Relaxed structures from a DFT study of Cl in place of one Ti atom 4.2 Å below the Al-terminated γ-TiAl(110) surface; indices of the four-atom cell

They can include metastable forms, forms that only their symmetry keeps from distorting, and reference structures, such as a clean host or a free molecule. Many lattices were held, and may come from another functional. Learned potentials proposed many of the starting structures, and made any amorphous part.

A slab (30 Al, 1 Cl and 23 Ti atoms), relaxed in rev-vdW-DF2 with the first 18 atoms held:
54
Lattice="8.5959 0 0 -2.7507 7.9604 0 0 0 24.7" pbc="T T F"
Al 4.298 0 5.5
Al -0.459 1.327 5.5
Al 3.381 2.654 5.5
Al -1.375 3.98 5.5
Al 2.464 5.307 5.5
Al -2.292 6.634 5.5
Ti 1.92 0.663 6.904
Ti 5.759 1.99 6.904
Ti 1.003 3.317 6.904
Ti 4.842 4.644 6.904
Ti 0.086 5.97 6.904
Ti 3.925 7.297 6.904
Al 4.298 0 8.307
Al -0.459 1.327 8.307
Al 3.381 2.654 8.307
Al -1.375 3.98 8.307
Al 2.464 5.307 8.307
Al -2.292 6.634 8.307
Ti 1.924 0.664 9.724
Ti 5.761 1.99 9.738
Ti 1.002 3.315 9.737
Ti 4.837 4.644 9.735
Ti 0.083 5.971 9.718
Ti 3.926 7.298 9.721
Al 4.292 0.005 11.117
Al -0.446 1.333 11.122
Al 3.371 2.643 11.129
Al -1.368 3.984 11.123
Al 2.449 5.301 11.112
Al -2.283 6.634 11.111
Ti 1.908 0.665 12.535
Ti 5.792 2.001 12.515
Ti 4.798 4.63 12.496
Ti 0.096 5.973 12.503
Ti 3.934 7.301 12.467
Ti 1.002 3.311 12.562
Al 3.367 2.636 13.948
Al -1.361 3.99 13.916
Al 2.436 5.31 13.906
Al -2.274 6.633 13.903
Al 1.54 7.957 13.913
Al -0.445 1.329 13.953
Ti 4.851 4.653 15.249
Ti 3.965 7.283 15.241
Ti 5.713 1.971 15.314
Ti 1.927 0.663 15.396
Ti 0.074 5.977 15.369
Al 2.539 5.303 16.629
Al 6.253 6.584 16.62
Al 1.621 7.929 16.622
Al 7.13 3.916 16.654
Al 7.78 1.197 16.804
Al 3.727 2.813 16.819
Cl 1.47 1.98 17.505

A slab (30 Al, 1 Cl and 23 Ti atoms), relaxed in rev-vdW-DF2 with the first 18 atoms held:
54
Lattice="8.5959 0 0 -2.7507 7.9604 0 0 0 24.7" pbc="T T F"
Al 4.298 0 5.5
Al -0.459 1.327 5.5
Al 3.381 2.654 5.5
Al -1.375 3.98 5.5
Al 2.464 5.307 5.5
Al -2.292 6.634 5.5
Ti 1.92 0.663 6.904
Ti 5.759 1.99 6.904
Ti 1.003 3.317 6.904
Ti 4.842 4.644 6.904
Ti 0.086 5.97 6.904
Ti 3.925 7.297 6.904
Al 4.298 0 8.307
Al -0.459 1.327 8.307
Al 3.381 2.654 8.307
Al -1.375 3.98 8.307
Al 2.464 5.307 8.307
Al -2.292 6.634 8.307
Ti 1.966 0.666 9.715
Ti 0.957 3.314 9.715
Ti 4.861 4.639 9.712
Ti 0.086 5.97 9.686
Ti 3.907 7.301 9.712
Ti 5.76 1.99 9.968
Al -0.35 1.311 11.069
Al 3.273 2.668 11.069
Al -1.305 4.061 11.091
Al 2.479 5.315 11.127
Al 6.29 6.624 11.127
Al 1.477 7.878 11.091
Ti 1.87 0.635 12.51
Cl 5.758 1.993 12.484
Ti 1.054 3.342 12.51
Ti 4.879 4.471 12.504
Ti 0.086 5.969 12.516
Ti 3.89 7.465 12.504
Al 2.465 5.311 13.926
Al 6.304 6.625 13.926
Al -0.33 1.315 13.976
Al 3.253 2.662 13.976
Al -1.288 4.076 13.966
Al 1.462 7.861 13.965
Ti 5.76 1.988 15.02
Ti 4.855 4.641 15.319
Ti 3.914 7.295 15.318
Ti 1.958 0.661 15.439
Ti 0.966 3.313 15.439
Ti 0.087 5.968 15.477
Al 4.371 0.056 16.661
Al 8.055 1.316 16.651
Al 3.465 2.658 16.652
Al 7.149 3.919 16.662
Al 2.515 5.308 16.677
Al 6.255 6.628 16.677
